Relaxed surfaces of Sr5As2Te2 (Cmcm)

Miller indices refer to the conventional cell with roughly a = 4.5 Å, b = 15.2 Å, c = 19.4 Å. A slab's termination, or an adsorbate's site, needn't be the most stable one. Unless it was free, the lattice is the bulk crystal's, which may come from another functional.

A (001) slab (4 As, 10 Sr and 4 Te atoms), relaxed in r2SCAN+rVV10 with the first 8 atoms held:
18
Lattice="4.523 0 0 2.2615 7.7283 0 0 0 32.1607" pbc="T T F"
Te 0 0 12.381
Sr 4.523 5.393 13.248
As 2.261 3.607 14.461
Sr 4.523 1.643 15.1
Sr 2.261 5.153 17.061
Te 4.523 7.547 17.061
Sr 4.523 1.643 19.022
As 2.261 3.607 19.661
Sr 4.521 2.492 7.928
Te 2.26 0.364 8.076
Sr 2.261 6.135 9.607
As 4.522 4.161 10.3
Sr 2.261 2.304 11.497
Sr 4.522 5.425 20.862
Te 4.522 0.018 21.824
Sr 2.26 2.382 22.563
As 4.521 4.137 23.751
Sr 2.259 5.842 24.427

A (132) slab (16 As, 40 Sr and 16 Te atoms), relaxed in r2SCAN+rVV10:
72
Lattice="10.2838 0 0 -4.3159 19.9181 0 0 0 28.8784" pbc="T T F"
Sr -0.293 2.815 7.959
As 7.295 3.505 8.459
Sr 4.634 4.576 9.311
Te 1.308 5.223 9.383
Te 4.395 15.146 9.466
Sr -0.541 10.369 9.646
As -1.764 12.997 9.595
Sr 1.136 14.179 9.619
Te 0.038 0.106 9.748
Sr 3.374 0.138 9.692
Te 2.549 10.736 9.653
As 0.216 17.315 9.674
Sr 5.538 12.137 9.835
Sr -2.637 15.976 9.786
Sr 3.136 17.977 9.754
Sr 8.329 5.807 10.168
As 5.634 7.043 10.929
Sr 7.302 1.849 10.969
Sr 2.626 7.557 11.313
As 4.34 2.343 11.507
Sr 1.574 3.375 12.393
Te -0.301 9.114 12.655
Sr -1.915 13.211 12.698
Sr 0.106 17.03 12.748
Sr 6.698 9.142 12.791
Te 8.624 4.048 12.892
As 5.531 11.921 12.858
Te 1.337 14.132 12.884
Sr 4.6 14.956 12.923
As -2.847 16.299 12.853
Sr -3.994 19.084 12.915
Sr 2.552 11.187 12.969
Te 2.978 18.985 12.973
Sr 5.363 4.941 13.229
As 2.546 5.909 14.053
Sr 4.388 0.805 14.176
Sr -0.393 6.352 14.703
As 1.45 1.248 14.825
Sr 8.916 2.216 15.649
Te 6.985 8.09 15.905
Sr -2.872 15.889 15.909
Te 5.656 3.109 15.986
Sr 3.674 7.991 15.963
As 2.527 10.776 16.026
Sr 5.364 12.119 15.955
Te -1.657 12.943 15.995
As 4.433 15.154 16.02
Sr -0.426 10.045 16.131
Sr 3.266 17.933 16.087
Sr 1.595 13.864 16.18
Te -0.019 17.961 16.224
Sr 2.421 3.782 16.486
As -0.345 4.813 17.372
Sr -2.947 19.518 17.565
As 8.646 0.114 17.95
Sr 6.977 5.308 17.909
Sr 5.951 1.35 18.71
Sr 4.426 14.939 19.043
Te 3.958 7.051 19.13
Sr 6.827 9.098 19.125
Sr 2.317 11.099 19.092
Sr 0.622 7.019 19.186
As -0.536 9.76 19.204
Te -2.869 16.339 19.225
Sr 0.221 16.706 19.233
Sr -1.457 12.896 19.26
As 1.444 14.078 19.283
Te 5.569 11.929 19.412
Te 2.688 1.933 19.496
Sr 9.646 2.581 19.568
As 6.985 3.652 20.419
Sr 4.289 4.342 20.919
